Relaxed structures from a DFT study of interstitial Sc in Si (Fd-3m)

They can include metastable forms, forms that only their symmetry keeps from distorting, and reference structures, such as a clean host or a free molecule. Many lattices were held, and may come from another functional. Learned potentials proposed many of the starting structures, and made any amorphous part.

A supercell with the defect (1 Sc and 216 Si atoms, charge +3), relaxed in r2SCAN:
217
Lattice="16.3327 0 0 0 0 16.3327 0 -16.3327 0" pbc="T T T"
Si 6.115 -15.651 0.683
Si 0.707 -15.629 0.702
Si 3.408 -12.923 0.686
Si 8.819 -12.903 0.664
Si 14.314 -12.903 0.702
Si 0.687 -10.203 0.686
Si 6.119 -10.203 0.68
Si 11.567 -10.199 0.683
Si 3.407 -7.492 0.681
Si 8.839 -7.493 0.688
Si 14.292 -7.496 0.683
Si 0.708 -4.792 0.664
Si 6.118 -4.772 0.688
Si 11.544 -4.792 0.705
Si 8.819 -2.066 0.705
Si 3.411 -2.044 0.683
Si 11.469 -15.551 0.781
Si 14.392 -2.142 0.78
Si 4.762 -14.287 2.045
Si 2.045 -11.566 2.043
Si 12.926 -11.552 2.046
Si 4.763 -8.847 2.046
Si 10.204 -8.847 2.046
Si 15.656 -8.849 2.045
Si 7.481 -6.13 2.045
Si 12.933 -6.144 2.048
Si 4.763 -3.407 2.046
Si 2.059 -0.684 2.046
Si 7.466 -0.677 2.048
Si 15.662 -14.282 2.051
Si 10.119 -14.205 2.131
Si 7.472 -11.556 2.05
Si 2.055 -6.139 2.051
Si 15.738 -3.491 2.13
Si 10.195 -3.415 2.054
Si 12.928 -0.682 2.127
Si 8.817 -15.671 3.432
Si 3.407 -15.648 3.41
Si 14.312 -15.631 3.429
Si 0.689 -12.921 3.412
Si 6.12 -12.928 3.406
Si 11.585 -12.903 3.431
Si 3.403 -10.207 3.406
Si 8.843 -10.205 3.406
Si 14.296 -10.204 3.41
Si 0.682 -7.491 3.406
Si 6.122 -7.489 3.407
Si 11.562 -7.493 3.411
Si 3.406 -4.768 3.407
Si 8.835 -4.776 3.415
Si 14.272 -4.794 3.433
Si 11.544 -2.066 3.431
Si 0.708 -2.025 3.431
Si 6.118 -2.049 3.411
Si 2.045 -14.289 4.766
Si 7.472 -14.283 4.778
Si 12.926 -14.287 4.782
Si 4.762 -11.566 4.766
Si 10.199 -11.556 4.778
Si 15.654 -11.565 4.767
Si 2.045 -8.848 4.766
Si 7.483 -8.847 4.767
Si 12.93 -8.848 4.767
Si 4.764 -6.128 4.767
Si 10.205 -6.13 4.769
Si 15.66 -6.139 4.778
Si 2.055 -3.412 4.778
Si 7.481 -3.406 4.769
Si 12.933 -3.409 4.783
Si 4.763 -0.68 4.767
Si 10.202 -0.677 4.783
Si 15.657 -0.685 4.782
Si 6.118 -15.654 6.131
Si 11.566 -15.651 6.135
Si 0.687 -15.647 6.129
Si 3.404 -12.928 6.126
Si 8.844 -12.928 6.13
Si 14.296 -12.924 6.13
Si 0.683 -10.207 6.126
Si 6.123 -10.208 6.126
Si 11.569 -10.204 6.131
Si 3.403 -7.488 6.126
Si 8.843 -7.489 6.128
Si 14.289 -7.492 6.131
Si 0.683 -4.767 6.13
Si 6.121 -4.768 6.128
Si 11.562 -4.772 6.132
Si 3.407 -2.041 6.131
Si 8.838 -2.049 6.132
Si 14.292 -2.045 6.135
Si 4.764 -14.287 7.485
Si 10.204 -14.288 7.488
Si 15.657 -14.286 7.484
Si 2.046 -11.565 7.483
Si 7.483 -11.566 7.487
Si 12.931 -11.566 7.485
Si 4.764 -8.847 7.486
Si 10.204 -8.848 7.486
Si 15.656 -8.846 7.485
Si 2.045 -6.128 7.487
Si 7.482 -6.128 7.485
Si 12.93 -6.129 7.487
Si 4.763 -3.407 7.486
Si 10.203 -3.407 7.486
Si 15.656 -3.407 7.488
Si 2.045 -0.679 7.485
Si 7.482 -0.68 7.486
Si 12.93 -0.681 7.486
Si 3.409 -15.653 8.841
Si 14.293 -15.65 8.837
Si 8.84 -15.648 8.843
Si 0.684 -12.926 8.841
Si 6.124 -12.928 8.846
Si 11.564 -12.924 8.842
Si 3.404 -10.207 8.846
Si 8.844 -10.208 8.846
Si 14.29 -10.202 8.841
Si 0.683 -7.487 8.846
Si 6.123 -7.488 8.847
Si 11.569 -7.492 8.842
Si 3.403 -4.767 8.846
Si 8.843 -4.768 8.844
Si 14.296 -4.771 8.843
Si 0.687 -2.047 8.842
Si 6.118 -2.041 8.842
Si 11.567 -2.044 8.838
Si 2.057 -14.28 10.192
Si 7.483 -14.289 10.205
Si 12.936 -14.285 10.189
Si 4.766 -11.565 10.204
Si 10.207 -11.566 10.205
Si 15.663 -11.553 10.192
Si 2.046 -8.845 10.204
Si 7.483 -8.848 10.205
Si 12.931 -8.847 10.204
Si 4.763 -6.128 10.205
Si 10.199 -6.139 10.195
Si 15.654 -6.128 10.204
Si 2.045 -3.404 10.204
Si 7.471 -3.411 10.194
Si 12.927 -3.407 10.19
Si 4.764 -0.679 10.204
Si 10.204 -0.684 10.191
Si 15.659 -0.675 10.189
Si 0.71 -15.667 11.539
Si 11.547 -15.63 11.542
Si 14.276 -12.9 11.539
Si 11.585 -4.792 11.541
Si 14.314 -2.063 11.542
Si 8.818 -2.025 11.541
Si 6.12 -15.647 11.563
Si 3.409 -12.926 11.565
Si 8.838 -12.922 11.561
Si 0.684 -10.202 11.565
Si 6.123 -10.207 11.567
Si 11.564 -10.203 11.562
Si 3.404 -7.487 11.567
Si 8.843 -7.491 11.567
Si 14.295 -7.491 11.563
Si 0.689 -4.773 11.56
Si 6.119 -4.767 11.567
Si 3.407 -2.047 11.562
Si 15.742 -14.201 12.84
Si 10.119 -3.492 12.844
Si 12.931 -0.68 12.846
Si 4.766 -14.286 12.925
Si 10.199 -14.282 12.921
Si 2.057 -11.553 12.919
Si 7.483 -11.565 12.928
Si 12.936 -11.55 12.924
Si 4.764 -8.846 12.926
Si 10.204 -8.849 12.926
Si 15.657 -8.845 12.925
Si 2.045 -6.128 12.928
Si 7.471 -6.139 12.922
Si 12.926 -6.143 12.925
Si 4.762 -3.406 12.926
Si 15.662 -3.412 12.92
Si 2.06 -0.675 12.924
Si 7.467 -0.685 12.925
Si 14.394 -15.549 14.187
Si 11.469 -2.142 14.19
Si 3.413 -15.65 14.289
Si 8.82 -15.631 14.27
Si 0.71 -12.9 14.306
Si 6.12 -12.924 14.287
Si 11.548 -12.903 14.268
Si 3.409 -10.202 14.292
Si 8.84 -10.204 14.287
Si 14.293 -10.198 14.289
Si 0.687 -7.491 14.286
Si 6.118 -7.492 14.293
Si 11.566 -7.496 14.29
Si 3.407 -4.771 14.287
Si 8.817 -4.794 14.31
Si 14.312 -4.791 14.27
Si 0.707 -2.063 14.268
Si 6.114 -2.044 14.29
Si 2.06 -14.285 15.647
Si 15.658 -11.55 15.647
Si 10.201 -6.144 15.649
Si 7.466 -3.409 15.649
Si 7.468 -14.287 15.656
Si 12.931 -14.208 15.652
Si 4.764 -11.565 15.651
Si 10.204 -11.552 15.656
Si 2.045 -8.846 15.651
Si 7.482 -8.848 15.652
Si 12.93 -8.847 15.652
Si 4.763 -6.128 15.652
Si 15.657 -6.143 15.656
Si 12.928 -3.489 15.654
Si 2.059 -3.407 15.656
Si 4.763 -0.68 15.652
Si 10.122 -0.683 15.654
Sc 12.928 -0.682 15.654
Si 15.736 -0.68 15.651
